Relaxed structures: Ti4Ga2Sn5Ge

In Ti4Ga2Sn5Ge, every Ga atom was replaced by Al or In. Each began in the structure of Ti4Ga2Sn5Ge, and the atoms and the lattice relaxed within its symmetry.

Ti4Al2Sn5Ge (Cm), relaxed in PBEsol (GPAW):
{"group": "Cm", "cell": {"a": 7.715, "b": 7.908, "c": 7.577, "beta": 104.74}, "sites": [["Al", "4b", 0.0756, 0.2517, 0.3024], ["Ge", "2a", 0.4857, 0.5, 0.9421], ["Sn", "2a", 0.3211, 0, 0.2958], ["Sn", "2a", 0.3268, 0.5, 0.2952], ["Sn", "2a", 0.4857, 0, 0.9428], ["Sn", "4b", 0.4156, 0.2561, 0.6629], ["Ti", "2a", 0.1461, 0.5, 0.5978], ["Ti", "2a", 0.1531, 0, 0.5998], ["Ti", "4b", 0.2499, 0.2501, 0.999]]}

Ti4In2Sn5Ge (Cm), relaxed in PBEsol (GPAW):
{"group": "Cm", "cell": {"a": 7.893, "b": 8.077, "c": 7.696, "beta": 104.87}, "sites": [["Ge", "2a", 0.4842, 0.5, 0.9363], ["In", "4b", 0.0759, 0.2512, 0.3036], ["Sn", "2a", 0.3214, 0, 0.2948], ["Sn", "2a", 0.3259, 0.5, 0.2933], ["Sn", "2a", 0.4845, 0, 0.9383], ["Sn", "4b", 0.4167, 0.2564, 0.6673], ["Ti", "2a", 0.1478, 0.5, 0.6044], ["Ti", "2a", 0.1545, 0, 0.6062], ["Ti", "4b", 0.2485, 0.2501, 0.9935]]}
